Relaxed structures: F-43m AlSb(110) on I-42d CuInTe2(110)

2 cells of AlSb(110) on 1 of CuInTe2(110), with [1-1-2] along [1-11]; the film is strained by +0.7% and +0.6% in the plane and −0.3% along its normal. The learned potential PET-MAD placed the film on the substrate, for up to three pairs of terminations. DFT then relaxed up to 6 Å on each side of the interface, with the rest of the substrate held and the rest of the film rigid, and the same atoms of each slab alone.

The strained slab of F-43m AlSb(110) alone (22 Al and 22 Sb atoms), relaxed in r2SCAN+rVV10:
44
Lattice="7.5997 0 0 -2.5272 7.1672 0 0 0 35.84" pbc="T T F"
Sb 3.788 2.68 6.834
Sb -1.276 6.264 6.834
Al 3.552 0.157 7.61
Al 6.088 3.741 7.609
Al 2.696 3.452 9.154
Al -2.368 7.036 9.154
Sb 0.167 2.553 9.265
Sb 2.703 6.136 9.265
Sb 3.922 2.583 11.383
Al -1.139 3.475 11.421
Sb -1.142 6.167 11.384
Al 1.397 7.059 11.421
Sb 0.138 2.567 13.573
Al 2.665 3.47 13.573
Sb 2.675 6.151 13.573
Al -2.398 7.053 13.573
Sb 3.938 2.567 15.746
Al -1.135 3.47 15.746
Sb -1.125 6.151 15.746
Al 1.402 7.053 15.746
Sb 0.138 2.567 17.918
Al 2.665 3.47 17.918
Sb 2.675 6.151 17.918
Al -2.398 7.053 17.918
Sb 3.938 2.567 20.091
Al -1.135 3.47 20.091
Sb -1.125 6.151 20.091
Al 1.402 7.053 20.091
Sb 0.138 2.567 22.264
Al 2.665 3.47 22.264
Sb 2.675 6.151 22.264
Al -2.398 7.053 22.264
Al -1.147 3.479 24.418
Al 1.389 7.062 24.418
Sb 3.92 2.583 24.453
Sb -1.144 6.167 24.453
Sb 0.157 2.551 26.572
Sb 2.694 6.134 26.572
Al 2.688 3.451 26.694
Al -2.376 7.034 26.694
Al 3.535 0.151 28.218
Al 6.072 3.734 28.218
Sb 3.782 2.666 29.006
Sb -1.281 6.25 29.006
